Relaxed point defects in Lu8O11 (Cc)

Each is one defect in a periodic cell, named by the atoms that it adds and removes. Nearby atoms may have rearranged, and its site needn't be the most stable one. Unless it was free, the lattice is the bulk crystal's, which may come from another functional.

One Lu vacancy (Lu31O44, net moment 1 μB), relaxed in r2SCAN:
75
Lattice="-7.2937 0 7.3453 0 -10.3616 0 7.3445 0 7.3454" pbc="T T T"
O 0.249 -3.776 1.687
O 0.044 -9.319 1.942
Lu -1.811 -2.998 1.865
Lu 2.054 -2.658 2.056
O 2.021 -6.466 3.137
O -1.916 -1.336 3.337
Lu 0.311 -5.211 3.532
O 1.709 -1.007 3.53
Lu -3.582 -5.246 3.64
Lu -3.648 -10.359 3.695
Lu 3.633 -5.259 3.748
O -1.686 -4.122 3.772
Lu -0.225 -10.336 3.878
O -2.009 -8.889 3.891
O 1.954 -3.789 4.021
Lu -2.022 -2.589 5.267
O -3.385 -6.616 5.359
O -0.263 -6.021 5.356
O 3.882 -1.259 5.384
O 0.3 -9.095 5.542
Lu -5.42 -7.39 5.518
Lu 1.845 -2.221 5.509
O -3.591 -1.066 5.641
Lu -1.459 -7.732 5.703
O 3.936 -6.227 5.678
Lu 5.714 -2.597 5.742
O -0.202 -1.48 5.657
O -5.54 -9.035 6.985
O 5.507 -8.956 7.033
O 1.825 -3.811 6.99
O -1.701 -3.707 7.107
Lu 0.051 -10.257 7.218
Lu -3.38 -5.234 7.153
Lu -7.285 -10.354 7.345
O -1.964 -9.356 7.253
Lu 0.061 -5.2 7.278
O 5.361 -4.135 7.254
Lu 3.975 -0.137 7.296
O -5.324 -6.206 7.43
Lu -3.877 -10.36 7.518
Lu 3.407 -5.296 7.526
O 1.967 -1.022 7.497
O -5.654 -1.463 7.582
O -1.711 -6.549 7.691
O 5.598 -1.37 7.727
O 1.605 -6.486 7.869
Lu -5.684 -7.774 8.932
Lu 1.722 -2.671 8.943
O -3.694 -4.184 9.05
O 3.58 -9.378 9.071
O 0.223 -9.009 9.065
Lu -1.801 -8.113 9.17
Lu 5.485 -8.112 9.176
Lu -1.869 -3.026 9.169
O -3.27 -1.369 9.204
O -3.87 -8.943 9.332
O 3.998 -6.584 9.269
O 0.098 -4.026 9.336
O 3.473 -3.766 9.328
Lu 2.062 -7.756 9.437
O -1.793 -6.503 10.67
O 1.926 -1.431 10.75
Lu -3.583 -0.118 10.839
Lu 0.278 -10.289 10.886
O 1.73 -6.186 10.951
O -1.733 -9.325 11.185
Lu -0.159 -5.123 11.217
O -1.991 -3.676 11.266
O 1.914 -9.016 11.396
Lu -1.879 -7.64 12.63
O -0.072 -1 12.731
Lu 1.842 -2.257 12.846
O 0.313 -3.786 12.919
O -0.127 -6.594 12.991
Lu 0.067 -5.133 14.668
